Relaxed structures from a DFT study of these cases, among others:
- tricarbonyl(trimethylenemethane)ruthenium adsorbed on a full inhibitor layer of benzaldehyde (bound by benzaldehyde → C7H5O* + ½ H2; 2.5 per nm²) on bare Ru(0001)
- the reaction [C7H5O]* + Ru(tmm)(CO)3 → [C7H5O]Ru(tmm)(CO)2* + CO (Ru(tmm)(CO)3 = tricarbonyl(trimethylenemethane)ruthenium) at a full inhibitor layer of benzaldehyde (bound by benzaldehyde → C7H5O* + ½ H2; 2.5 per nm²) on bare Ru(0001)
- the reaction Ru(tmm)(CO)3 → C7H5O3Ru* + H* (by C-H scission; Ru(tmm)(CO)3 = tricarbonyl(trimethylenemethane)ruthenium) at a full inhibitor layer of benzaldehyde (bound by benzaldehyde → C7H5O* + ½ H2; 2.5 per nm²) on bare Ru(0001)
- the reaction Ru(tmm)(CO)3 → Ru(tmm)(CO)2* + CO* (Ru(tmm)(CO)3 = tricarbonyl(trimethylenemethane)ruthenium) at a full inhibitor layer of benzaldehyde (bound by benzaldehyde → C7H5O* + ½ H2; 2.5 per nm²) on bare Ru(0001)
- tricarbonyl(trimethylenemethane)ruthenium adsorbed on a full inhibitor layer of benzaldehyde (bound by benzaldehyde → C7H5O* + ½ H2; 2.5 per nm²), less one molecule per cell, on bare Ru(0001)
- the reaction Ru(tmm)(CO)3 → Ru(tmm)(CO)2* + CO* (Ru(tmm)(CO)3 = tricarbonyl(trimethylenemethane)ruthenium) at a full inhibitor layer of benzaldehyde (bound by benzaldehyde → C7H5O* + ½ H2; 2.5 per nm²), less one molecule per cell, on bare Ru(0001)
- the reaction Ru(tmm)(CO)3 → Ru(tmm)(CO)3* (between the inhibitors; Ru(tmm)(CO)3 = tricarbonyl(trimethylenemethane)ruthenium) at a full inhibitor layer of benzaldehyde (bound by benzaldehyde → C7H5O* + ½ H2; 2.5 per nm²), less one molecule per cell, on bare Ru(0001)
- the reaction Ru(tmm)(CO)3 → C7H5O3Ru* + H* (by C-H scission; Ru(tmm)(CO)3 = tricarbonyl(trimethylenemethane)ruthenium) at a full inhibitor layer of benzaldehyde (bound by benzaldehyde → C7H5O* + ½ H2; 2.5 per nm²), less one molecule per cell, on bare Ru(0001)

They can include metastable forms and reference structures, such as a clean host or a free molecule. Learned potentials proposed many of the starting structures, and made any amorphous part.

A slab (C35H26O7Ru101), relaxed in r2SCAN+rVV10 with the first 50 atoms held:
169
Lattice="13.485 0 0 -6.7425 11.6784 0 0 0 27.5" pbc="T T F"
Ru 0 1.557 6
Ru 2.697 1.557 6
Ru 5.394 1.557 6
Ru 8.091 1.557 6
Ru 10.788 1.557 6
Ru -1.349 3.893 6
Ru 1.348 3.893 6
Ru 4.045 3.893 6
Ru 6.742 3.893 6
Ru 9.439 3.893 6
Ru -2.697 6.229 6
Ru 0 6.229 6
Ru 2.697 6.229 6
Ru 5.394 6.229 6
Ru 8.091 6.229 6
Ru -4.046 8.564 6
Ru -1.349 8.564 6
Ru 1.348 8.564 6
Ru 4.045 8.564 6
Ru 6.742 8.564 6
Ru -5.394 10.9 6
Ru -2.697 10.9 6
Ru 0 10.9 6
Ru 2.697 10.9 6
Ru 5.394 10.9 6
Ru 1.348 0.779 8.126
Ru 4.045 0.779 8.126
Ru 6.742 0.779 8.126
Ru 9.439 0.779 8.126
Ru 12.136 0.779 8.126
Ru 0 3.114 8.126
Ru 2.697 3.114 8.126
Ru 5.394 3.114 8.126
Ru 8.091 3.114 8.126
Ru 10.788 3.114 8.126
Ru -1.349 5.45 8.126
Ru 1.348 5.45 8.126
Ru 4.045 5.45 8.126
Ru 6.742 5.45 8.126
Ru 9.439 5.45 8.126
Ru -2.697 7.786 8.126
Ru 0 7.786 8.126
Ru 2.697 7.786 8.126
Ru 5.394 7.786 8.126
Ru 8.091 7.786 8.126
Ru -4.046 10.121 8.126
Ru -1.349 10.121 8.126
Ru 1.348 10.121 8.126
Ru 4.045 10.121 8.126
Ru 6.742 10.121 8.126
Ru 0.005 1.578 10.232
Ru 2.696 1.567 10.23
Ru 5.371 1.558 10.233
Ru 8.108 1.553 10.231
Ru 10.789 1.559 10.234
Ru -1.348 3.902 10.234
Ru 4.052 3.888 10.244
Ru 6.756 3.885 10.247
Ru 9.438 3.893 10.244
Ru -2.711 6.238 10.225
Ru -0.013 6.225 10.236
Ru 2.706 6.226 10.235
Ru 5.389 6.227 10.237
Ru 8.085 6.222 10.249
Ru 1.346 8.561 10.226
Ru 4.05 8.566 10.236
Ru 6.738 8.565 10.242
Ru -5.391 10.908 10.241
Ru 0.012 10.86 10.22
Ru 5.389 10.913 10.242
Ru 1.349 3.899 10.25
Ru -4.038 8.549 10.257
Ru -1.358 8.577 10.269
Ru -2.68 10.893 10.25
Ru 2.7 10.9 10.259
Ru 6.741 0.739 12.208
Ru 4.124 0.735 12.348
Ru 1.377 0.785 12.257
Ru 12.216 0.799 12.318
Ru 5.414 3.093 12.334
Ru 8.099 3.059 12.335
Ru 10.77 3.098 12.316
Ru -1.417 5.497 12.332
Ru 4.024 5.484 12.257
Ru 9.412 5.467 12.347
Ru 5.383 7.747 12.274
Ru -0.026 7.775 12.283
Ru 2.723 7.788 12.258
Ru 8.053 7.792 12.337
Ru -4.047 10.134 12.279
Ru 6.804 10.139 12.288
Ru 9.427 0.775 12.379
Ru 0.03 3.113 12.383
Ru 6.71 5.436 12.384
Ru 1.363 5.507 12.35
Ru -2.641 7.834 12.399
Ru 1.382 10.068 12.386
Ru 4.065 10.098 12.368
Ru 2.676 3.132 12.46
Ru -1.372 10.157 12.544
H 3.966 2.233 13.264
C 5.371 0.163 13.923
C -1.464 4.228 13.95
C 5.697 11.271 13.949
H 6.426 0.671 13.971
C 7.027 3.566 14.001
C -2.495 9.23 14.109
O -3.629 9.883 14.261
O 11.132 3.411 14.392
C 2.769 4.15 14.444
C -0.069 4.166 14.383
C 7.397 4.929 14.392
C 0.663 5.416 14.433
O 6.698 10.579 14.369
C 4.317 11.004 14.371
C 8.793 0.241 14.521
C 10.176 0.467 14.473
O 5.915 3.021 14.474
C 8.812 5.267 14.465
C 2.073 5.417 14.479
C 6.381 5.938 14.507
C 9.171 6.629 14.542
C 6.795 7.312 14.481
C 8.17 7.661 14.519
C 2.404 9.459 14.514
C 3.828 9.665 14.503
C 1.516 10.564 14.504
C 0.588 2.919 14.551
C 2.035 2.93 14.566
H -0.003 8.316 14.619
H 3.81 4.138 14.744
H 10.592 1.409 14.807
H 9.493 4.512 14.836
H 5.377 5.684 14.831
H 0.098 6.277 14.753
H 2.608 6.289 14.842
H 6.099 8.096 14.757
H 8.428 8.659 14.838
H 8.175 1.057 14.867
H 0.047 2.059 14.927
H -3.323 6.876 14.894
H 2.032 8.499 14.854
H 4.47 8.872 14.856
H 0.522 10.39 14.882
H 2.537 2.105 15.035
H 2.993 0.484 15.199
C 5.101 0.155 15.356
C -1.922 8.788 15.406
C -0.61 8.337 15.527
C 3.816 0.403 15.895
H 7.16 0.121 16.153
C 6.113 0.16 16.385
H -3.725 9.191 16.503
Ru 5.247 2.164 16.582
C -2.703 8.842 16.574
C -0.075 7.96 16.749
H 0.951 7.615 16.813
H -3.181 11.624 16.845
C 4.151 3.742 16.916
C 6.883 2.989 17.144
H -0.882 11.274 17.28
O 3.578 4.612 17.392
O 7.868 3.411 17.538
C -2.178 8.456 17.798
C -0.861 8.017 17.896
C 4.822 1.596 18.274
H -2.801 8.498 18.684
H -0.452 7.718 18.853
O 4.575 1.241 19.334

A slab (C35H26O7Ru101), relaxed in r2SCAN+rVV10 with the first 50 atoms held:
169
Lattice="13.485 0 0 -6.7425 11.6784 0 0 0 27.5" pbc="T T F"
Ru 0 1.557 6
Ru 2.697 1.557 6
Ru 5.394 1.557 6
Ru 8.091 1.557 6
Ru 10.788 1.557 6
Ru -1.349 3.893 6
Ru 1.348 3.893 6
Ru 4.045 3.893 6
Ru 6.742 3.893 6
Ru 9.439 3.893 6
Ru -2.697 6.229 6
Ru 0 6.229 6
Ru 2.697 6.229 6
Ru 5.394 6.229 6
Ru 8.091 6.229 6
Ru -4.046 8.564 6
Ru -1.349 8.564 6
Ru 1.348 8.564 6
Ru 4.045 8.564 6
Ru 6.742 8.564 6
Ru -5.394 10.9 6
Ru -2.697 10.9 6
Ru 0 10.9 6
Ru 2.697 10.9 6
Ru 5.394 10.9 6
Ru 1.348 0.779 8.126
Ru 4.045 0.779 8.126
Ru 6.742 0.779 8.126
Ru 9.439 0.779 8.126
Ru 12.136 0.779 8.126
Ru 0 3.114 8.126
Ru 2.697 3.114 8.126
Ru 5.394 3.114 8.126
Ru 8.091 3.114 8.126
Ru 10.788 3.114 8.126
Ru -1.349 5.45 8.126
Ru 1.348 5.45 8.126
Ru 4.045 5.45 8.126
Ru 6.742 5.45 8.126
Ru 9.439 5.45 8.126
Ru -2.697 7.786 8.126
Ru 0 7.786 8.126
Ru 2.697 7.786 8.126
Ru 5.394 7.786 8.126
Ru 8.091 7.786 8.126
Ru -4.046 10.121 8.126
Ru -1.349 10.121 8.126
Ru 1.348 10.121 8.126
Ru 4.045 10.121 8.126
Ru 6.742 10.121 8.126
Ru -0.003 1.578 10.217
Ru 2.692 1.563 10.218
Ru 5.374 1.561 10.219
Ru 8.104 1.552 10.236
Ru 10.789 1.559 10.236
Ru -1.352 3.904 10.232
Ru 1.348 3.9 10.247
Ru 4.058 3.889 10.234
Ru 9.438 3.89 10.246
Ru -2.708 6.235 10.225
Ru -0.013 6.222 10.238
Ru 2.708 6.231 10.232
Ru 5.392 6.228 10.234
Ru 1.347 8.56 10.225
Ru 4.051 8.564 10.236
Ru 6.74 8.561 10.241
Ru -5.389 10.91 10.247
Ru 0.01 10.858 10.226
Ru 5.392 10.913 10.241
Ru 6.758 3.885 10.253
Ru 8.088 6.22 10.253
Ru -4.038 8.551 10.26
Ru -1.358 8.578 10.271
Ru -2.678 10.899 10.277
Ru 2.7 10.899 10.258
Ru 6.72 0.738 12.21
Ru 1.37 0.799 12.261
Ru 12.225 0.788 12.319
Ru 8.1 3.045 12.341
Ru 5.379 3.077 12.325
Ru 10.775 3.097 12.321
Ru -1.397 5.484 12.341
Ru 1.364 5.502 12.347
Ru 4.025 5.472 12.251
Ru 5.383 7.744 12.273
Ru -0.023 7.772 12.284
Ru 2.723 7.789 12.258
Ru 8.052 7.783 12.342
Ru -4.048 10.103 12.312
Ru 6.798 10.125 12.292
Ru 4.113 0.775 12.368
Ru 9.427 0.772 12.377
Ru 0.044 3.115 12.375
Ru 2.711 3.124 12.367
Ru 6.713 5.432 12.378
Ru 9.416 5.464 12.358
Ru -2.635 7.819 12.385
Ru 1.383 10.068 12.385
Ru 4.067 10.096 12.363
Ru -1.361 10.147 12.552
H 2.706 0.196 13.307
C 5.346 0.184 13.938
H 6.41 0.669 13.979
C 6.966 3.53 13.979
C -1.377 4.192 13.952
C 5.702 11.258 13.957
C -2.447 9.153 14.122
O -3.59 9.77 14.293
O 11.196 3.394 14.387
C 0.023 4.113 14.386
C 2.872 4.115 14.393
C 7.363 4.883 14.385
C 0.753 5.365 14.44
O 6.681 10.542 14.381
C 4.317 11.004 14.369
C 8.795 0.236 14.518
C 10.177 0.467 14.471
C 0.701 2.868 14.517
C 2.152 2.893 14.498
O 5.85 2.988 14.463
C 8.783 5.201 14.472
C 2.165 5.376 14.455
C 6.363 5.907 14.506
C 6.796 7.273 14.489
C 8.174 7.604 14.524
C 2.411 9.456 14.511
C 3.832 9.666 14.501
C 1.519 10.558 14.502
C 9.164 6.557 14.553
H 0.063 8.262 14.603
H 3.92 4.098 14.67
H 10.592 1.409 14.803
H 9.458 4.434 14.833
H 5.354 5.668 14.82
H 0.192 6.219 14.785
H 2.697 6.249 14.821
H 6.108 8.067 14.761
H 2.044 8.493 14.847
H 4.48 8.875 14.847
H 8.175 1.054 14.858
H 0.181 1.992 14.888
H 2.682 2.052 14.902
H -3.33 6.791 14.913
H 8.444 8.595 14.854
H 0.526 10.383 14.88
H 2.958 0.423 15.324
C 5.097 0.146 15.374
C -1.852 8.715 15.411
C -0.534 8.28 15.518
C 3.825 0.354 15.964
H 7.174 0.15 16.125
C 6.133 0.172 16.381
H -3.649 9.097 16.525
Ru 5.236 2.159 16.59
C -2.622 8.761 16.586
C 0.018 7.913 16.735
H 1.049 7.579 16.79
C 4.09 3.706 16.916
H -3.107 11.565 16.924
C 6.863 3.022 17.119
H -0.83 11.286 17.284
O 3.483 4.559 17.377
O 7.845 3.465 17.496
C -2.078 8.385 17.806
C -0.756 7.963 17.89
C 4.853 1.601 18.295
H -2.692 8.42 18.699
H -0.332 7.672 18.844
O 4.627 1.25 19.362

A slab (C28H20O4Ru100), relaxed in r2SCAN+rVV10 with the first 50 atoms held:
152
Lattice="13.485 0 0 -6.7425 11.6784 0 0 0 27.5" pbc="T T F"
Ru 0 1.557 6
Ru 2.697 1.557 6
Ru 5.394 1.557 6
Ru 8.091 1.557 6
Ru 10.788 1.557 6
Ru -1.349 3.893 6
Ru 1.348 3.893 6
Ru 4.045 3.893 6
Ru 6.742 3.893 6
Ru 9.439 3.893 6
Ru -2.697 6.229 6
Ru 0 6.229 6
Ru 2.697 6.229 6
Ru 5.394 6.229 6
Ru 8.091 6.229 6
Ru -4.046 8.564 6
Ru -1.349 8.564 6
Ru 1.348 8.564 6
Ru 4.045 8.564 6
Ru 6.742 8.564 6
Ru -5.394 10.9 6
Ru -2.697 10.9 6
Ru 0 10.9 6
Ru 2.697 10.9 6
Ru 5.394 10.9 6
Ru 1.348 0.779 8.126
Ru 4.045 0.779 8.126
Ru 6.742 0.779 8.126
Ru 9.439 0.779 8.126
Ru 12.136 0.779 8.126
Ru 0 3.114 8.126
Ru 2.697 3.114 8.126
Ru 5.394 3.114 8.126
Ru 8.091 3.114 8.126
Ru 10.788 3.114 8.126
Ru -1.349 5.45 8.126
Ru 1.348 5.45 8.126
Ru 4.045 5.45 8.126
Ru 6.742 5.45 8.126
Ru 9.439 5.45 8.126
Ru -2.697 7.786 8.126
Ru 0 7.786 8.126
Ru 2.697 7.786 8.126
Ru 5.394 7.786 8.126
Ru 8.091 7.786 8.126
Ru -4.046 10.121 8.126
Ru -1.349 10.121 8.126
Ru 1.348 10.121 8.126
Ru 4.045 10.121 8.126
Ru 6.742 10.121 8.126
Ru 0.006 1.565 10.224
Ru 2.714 1.559 10.243
Ru 8.088 1.555 10.219
Ru 10.781 1.561 10.242
Ru -1.348 3.899 10.235
Ru 4.053 3.892 10.249
Ru 6.751 3.889 10.243
Ru 9.442 3.896 10.242
Ru -2.698 6.236 10.234
Ru 0.005 6.213 10.249
Ru 2.711 6.225 10.247
Ru 5.387 6.23 10.242
Ru 8.083 6.233 10.241
Ru -1.342 8.559 10.242
Ru 1.35 8.558 10.228
Ru 4.045 8.572 10.247
Ru 6.736 8.571 10.245
Ru 0.007 10.884 10.232
Ru 5.388 10.911 10.242
Ru 5.389 1.555 10.256
Ru 1.353 3.895 10.257
Ru -4.046 8.564 10.265
Ru -5.391 10.89 10.251
Ru -2.689 10.884 10.252
Ru 2.69 10.896 10.26
Ru 1.348 0.794 12.243
Ru 4.055 0.74 12.295
Ru 6.746 0.759 12.264
Ru 12.164 0.785 12.31
Ru 5.41 3.072 12.315
Ru 8.108 3.079 12.312
Ru 10.777 3.11 12.324
Ru -1.378 5.482 12.344
Ru 4.026 5.482 12.276
Ru 9.421 5.473 12.328
Ru -2.66 7.755 12.291
Ru -0.036 7.771 12.279
Ru 2.71 7.785 12.267
Ru 5.378 7.761 12.282
Ru -4.005 10.139 12.348
Ru -1.351 10.095 12.348
Ru 6.762 10.148 12.312
Ru 9.402 0.788 12.359
Ru 0.037 3.103 12.382
Ru 2.721 3.088 12.392
Ru 1.376 5.471 12.368
Ru 6.726 5.456 12.366
Ru 8.059 7.824 12.356
Ru 1.325 10.065 12.43
Ru 4.019 10.113 12.392
C 7.074 3.667 13.962
C -1.328 4.208 13.963
C 5.429 11.255 13.958
C -2.401 10.31 14.056
O -3.211 11.369 14.088
O 5.981 3.113 14.374
O 11.217 3.425 14.38
C 0.063 4.034 14.399
C 7.473 5.018 14.385
C 8.89 5.356 14.45
O 6.425 10.545 14.377
C 4.041 11.045 14.402
C 8.504 0.323 14.518
C 9.904 0.528 14.473
C 2.048 2.558 14.527
C 0.603 2.715 14.514
C 2.899 3.698 14.524
C 2.326 5.029 14.513
C 0.92 5.209 14.476
C 6.465 6.032 14.492
C 9.252 6.727 14.497
C 6.874 7.416 14.473
C 8.256 7.767 14.519
C 3.523 9.714 14.521
C 2.08 9.536 14.556
C 1.212 10.662 14.557
H -0.715 8.307 14.715
H 7.864 1.139 14.841
H 10.33 1.463 14.815
H 9.579 4.609 14.826
H 5.467 5.773 14.828
H -3.225 6.986 14.806
H 6.17 8.193 14.76
H 2.462 1.61 14.856
H -0.026 1.903 14.858
H 3.924 3.584 14.856
H 2.947 5.85 14.86
H 0.477 6.123 14.857
H 1.693 8.592 14.927
H -4.956 8.749 14.883
H 4.154 8.916 14.893
H 0.206 10.547 14.934
C -2.331 9.571 15.333
C -1.385 8.558 15.538
H -3.918 10.694 16.249
C -3.191 9.904 16.392
C -1.314 7.879 16.743
H -0.579 7.093 16.881
C -3.125 9.216 17.594
C -2.19 8.201 17.776
H -3.807 9.473 18.396
H -2.141 7.667 18.717

A slab (C35H26O7Ru101), relaxed in r2SCAN+rVV10 with the first 50 atoms held:
169
Lattice="13.485 0 0 -6.7425 11.6784 0 0 0 27.5" pbc="T T F"
Ru 0 1.557 6
Ru 2.697 1.557 6
Ru 5.394 1.557 6
Ru 8.091 1.557 6
Ru 10.788 1.557 6
Ru -1.349 3.893 6
Ru 1.348 3.893 6
Ru 4.045 3.893 6
Ru 6.742 3.893 6
Ru 9.439 3.893 6
Ru -2.697 6.229 6
Ru 0 6.229 6
Ru 2.697 6.229 6
Ru 5.394 6.229 6
Ru 8.091 6.229 6
Ru -4.046 8.564 6
Ru -1.349 8.564 6
Ru 1.348 8.564 6
Ru 4.045 8.564 6
Ru 6.742 8.564 6
Ru -5.394 10.9 6
Ru -2.697 10.9 6
Ru 0 10.9 6
Ru 2.697 10.9 6
Ru 5.394 10.9 6
Ru 1.348 0.779 8.126
Ru 4.045 0.779 8.126
Ru 6.742 0.779 8.126
Ru 9.439 0.779 8.126
Ru 12.136 0.779 8.126
Ru 0 3.114 8.126
Ru 2.697 3.114 8.126
Ru 5.394 3.114 8.126
Ru 8.091 3.114 8.126
Ru 10.788 3.114 8.126
Ru -1.349 5.45 8.126
Ru 1.348 5.45 8.126
Ru 4.045 5.45 8.126
Ru 6.742 5.45 8.126
Ru 9.439 5.45 8.126
Ru -2.697 7.786 8.126
Ru 0 7.786 8.126
Ru 2.697 7.786 8.126
Ru 5.394 7.786 8.126
Ru 8.091 7.786 8.126
Ru -4.046 10.121 8.126
Ru -1.349 10.121 8.126
Ru 1.348 10.121 8.126
Ru 4.045 10.121 8.126
Ru 6.742 10.121 8.126
Ru 0.006 1.565 10.221
Ru 2.715 1.558 10.244
Ru 8.088 1.553 10.22
Ru 10.781 1.562 10.24
Ru -1.35 3.9 10.234
Ru 6.748 3.885 10.249
Ru 9.44 3.896 10.24
Ru -2.699 6.239 10.233
Ru 0.005 6.215 10.247
Ru 2.711 6.225 10.249
Ru 5.386 6.228 10.243
Ru 8.08 6.232 10.238
Ru -1.343 8.56 10.242
Ru 1.351 8.556 10.227
Ru 4.044 8.57 10.246
Ru 6.736 8.571 10.245
Ru 0.008 10.888 10.232
Ru 5.388 10.912 10.242
Ru 5.391 1.557 10.265
Ru 1.353 3.896 10.254
Ru 4.056 3.891 10.258
Ru -4.045 8.565 10.265
Ru -5.391 10.891 10.25
Ru -2.686 10.886 10.251
Ru 2.692 10.897 10.258
Ru 1.35 0.795 12.244
Ru 4.058 0.74 12.301
Ru 6.749 0.761 12.271
Ru 12.166 0.787 12.308
Ru 5.398 3.071 12.342
Ru 8.104 3.08 12.316
Ru 10.772 3.112 12.321
Ru -1.384 5.489 12.338
Ru 4.026 5.483 12.281
Ru 9.418 5.473 12.318
Ru -2.659 7.759 12.292
Ru -0.036 7.769 12.279
Ru 2.71 7.785 12.271
Ru 5.378 7.76 12.282
Ru -4.005 10.147 12.344
Ru -1.347 10.097 12.346
Ru 6.765 10.149 12.308
Ru 9.406 0.786 12.358
Ru 0.025 3.107 12.372
Ru 2.715 3.088 12.38
Ru 1.374 5.468 12.367
Ru 6.723 5.454 12.366
Ru 8.061 7.827 12.351
Ru 1.331 10.066 12.415
Ru 4.026 10.112 12.388
C 7.111 3.676 13.969
C -1.356 4.23 13.959
C 5.449 11.262 13.957
C -2.385 10.298 14.061
O -3.201 11.352 14.099
O 11.192 3.442 14.374
C 0.033 4.04 14.389
C 7.495 5.037 14.374
C 8.907 5.389 14.439
O 6.45 10.559 14.373
C 4.065 11.04 14.399
C 8.518 0.284 14.512
C 9.913 0.511 14.474
C 1.965 2.508 14.499
C 0.531 2.706 14.504
O 6.067 3.074 14.483
C 2.851 3.622 14.514
C 2.319 4.969 14.518
C 0.919 5.193 14.478
C 6.475 6.04 14.481
C 9.251 6.767 14.486
C 6.868 7.426 14.467
C 8.245 7.793 14.514
C 2.131 9.501 14.547
C 3.568 9.701 14.518
C 1.249 10.614 14.547
H -0.644 8.343 14.707
H 7.867 1.088 14.844
H 2.344 1.54 14.807
H 10.323 1.45 14.828
H -0.121 1.914 14.85
H 9.599 4.656 14.834
H 5.48 5.775 14.817
H -3.227 7.035 14.794
H 6.155 8.193 14.758
H 3.862 3.474 14.873
H 2.964 5.764 14.882
H 0.5 6.113 14.87
H 1.756 8.549 14.911
H -4.979 8.779 14.876
H 4.209 8.913 14.894
H 0.247 10.473 14.921
C -2.315 9.537 15.324
C -1.34 8.548 15.521
H 6.032 0.227 16.04
H 3.852 1.159 16.085
H -3.955 10.583 16.24
C -3.206 9.812 16.373
C -1.271 7.838 16.707
Ru 5.933 2.973 16.771
H -0.516 7.073 16.842
C 6.298 0.754 16.949
C 4.088 1.703 16.992
C 7.7 3.551 17.078
C 5.104 4.628 17.072
C -1.56 3.311 17.282
O -1.469 4.434 17.331
O 4.552 5.605 17.349
H 7.225 0.463 17.428
O 8.76 3.857 17.411
H 3.263 2.183 17.506
C -3.144 9.091 17.555
C 5.23 1.281 17.729
C -2.183 8.099 17.726
H -3.852 9.302 18.348
H -2.141 7.533 18.648
C 5.642 2.195 18.764
H 6.562 1.99 19.298
H 4.878 2.709 19.335

A slab (C34H26O6Ru101), relaxed in r2SCAN+rVV10 with the first 50 atoms held:
167
Lattice="13.485 0 0 -6.7425 11.6784 0 0 0 27.5" pbc="T T F"
Ru 0 1.557 6
Ru 2.697 1.557 6
Ru 5.394 1.557 6
Ru 8.091 1.557 6
Ru 10.788 1.557 6
Ru -1.349 3.893 6
Ru 1.348 3.893 6
Ru 4.045 3.893 6
Ru 6.742 3.893 6
Ru 9.439 3.893 6
Ru -2.697 6.229 6
Ru 0 6.229 6
Ru 2.697 6.229 6
Ru 5.394 6.229 6
Ru 8.091 6.229 6
Ru -4.046 8.564 6
Ru -1.349 8.564 6
Ru 1.348 8.564 6
Ru 4.045 8.564 6
Ru 6.742 8.564 6
Ru -5.394 10.9 6
Ru -2.697 10.9 6
Ru 0 10.9 6
Ru 2.697 10.9 6
Ru 5.394 10.9 6
Ru 1.348 0.779 8.126
Ru 4.045 0.779 8.126
Ru 6.742 0.779 8.126
Ru 9.439 0.779 8.126
Ru 12.136 0.779 8.126
Ru 0 3.114 8.126
Ru 2.697 3.114 8.126
Ru 5.394 3.114 8.126
Ru 8.091 3.114 8.126
Ru 10.788 3.114 8.126
Ru -1.349 5.45 8.126
Ru 1.348 5.45 8.126
Ru 4.045 5.45 8.126
Ru 6.742 5.45 8.126
Ru 9.439 5.45 8.126
Ru -2.697 7.786 8.126
Ru 0 7.786 8.126
Ru 2.697 7.786 8.126
Ru 5.394 7.786 8.126
Ru 8.091 7.786 8.126
Ru -4.046 10.121 8.126
Ru -1.349 10.121 8.126
Ru 1.348 10.121 8.126
Ru 4.045 10.121 8.126
Ru 6.742 10.121 8.126
Ru 0.006 1.565 10.222
Ru 2.715 1.558 10.243
Ru 8.088 1.553 10.22
Ru 10.781 1.562 10.241
Ru -1.35 3.9 10.234
Ru 6.748 3.885 10.249
Ru 9.44 3.896 10.24
Ru -2.699 6.239 10.234
Ru 0.005 6.215 10.248
Ru 2.711 6.225 10.249
Ru 5.386 6.229 10.243
Ru 8.08 6.232 10.238
Ru -1.343 8.56 10.242
Ru 1.352 8.556 10.227
Ru 4.044 8.57 10.246
Ru 6.736 8.571 10.245
Ru -5.391 10.891 10.25
Ru 0.008 10.888 10.233
Ru 5.388 10.912 10.242
Ru 5.391 1.557 10.265
Ru 1.353 3.896 10.254
Ru 4.057 3.891 10.258
Ru -4.046 8.565 10.266
Ru -2.686 10.886 10.251
Ru 2.691 10.897 10.258
Ru 1.35 0.795 12.244
Ru 4.058 0.74 12.301
Ru 6.749 0.761 12.271
Ru 12.166 0.787 12.307
Ru 5.398 3.071 12.341
Ru 8.104 3.08 12.315
Ru 10.773 3.113 12.322
Ru -1.384 5.487 12.339
Ru 4.027 5.483 12.281
Ru 9.418 5.474 12.319
Ru -2.659 7.759 12.292
Ru -0.037 7.769 12.279
Ru 2.71 7.785 12.27
Ru 5.378 7.76 12.282
Ru -4.005 10.146 12.344
Ru -1.347 10.097 12.348
Ru 6.765 10.15 12.309
Ru 9.406 0.786 12.357
Ru 0.026 3.107 12.371
Ru 2.715 3.088 12.38
Ru 1.374 5.468 12.367
Ru 6.723 5.455 12.365
Ru 8.06 7.827 12.351
Ru 1.33 10.065 12.415
Ru 4.025 10.112 12.388
C 7.112 3.677 13.969
C -1.356 4.229 13.965
C 5.446 11.263 13.957
C -2.39 10.301 14.061
O -3.203 11.358 14.097
O 11.194 3.439 14.375
C 0.034 4.04 14.394
C 7.496 5.037 14.374
C 8.908 5.389 14.439
O 6.447 10.56 14.373
C 4.062 11.04 14.399
C 8.513 0.282 14.511
C 9.909 0.511 14.472
C 1.969 2.51 14.497
C 0.535 2.707 14.504
O 6.067 3.075 14.482
C 2.854 3.625 14.513
C 2.319 4.971 14.518
C 0.919 5.193 14.478
C 6.476 6.04 14.48
C 9.253 6.766 14.485
C 6.87 7.426 14.467
C 8.247 7.793 14.514
C 2.129 9.5 14.547
C 3.566 9.7 14.518
C 1.246 10.611 14.547
H -0.662 8.337 14.719
H 7.862 1.085 14.843
H 2.349 1.543 14.804
H 10.316 1.451 14.825
H -0.116 1.913 14.849
H 9.6 4.656 14.834
H 5.482 5.775 14.816
H -3.225 7.034 14.792
H 6.157 8.193 14.756
H 3.865 3.479 14.872
H 2.963 5.768 14.881
H 0.501 6.115 14.868
H 1.755 8.547 14.91
H -4.977 8.779 14.875
H 4.208 8.913 14.894
H 0.243 10.47 14.92
C -2.326 9.545 15.327
C -1.355 8.554 15.532
H 6.021 0.226 16.039
H 3.847 1.172 16.087
H -3.961 10.606 16.235
C -3.215 9.833 16.375
C -1.287 7.856 16.727
Ru 5.941 2.973 16.769
C 6.292 0.753 16.948
H -0.531 7.092 16.867
C 4.088 1.716 16.993
C 7.717 3.533 17.067
C 5.126 4.632 17.08
H 7.218 0.457 17.426
O 8.783 3.828 17.392
O 4.582 5.613 17.362
H 3.266 2.201 17.507
C -3.153 9.125 17.565
C 5.228 1.287 17.729
C -2.194 8.134 17.746
H -3.858 9.348 18.357
H -2.15 7.582 18.677
C 5.647 2.198 18.763
H 6.567 1.987 19.296
H 4.887 2.716 19.335
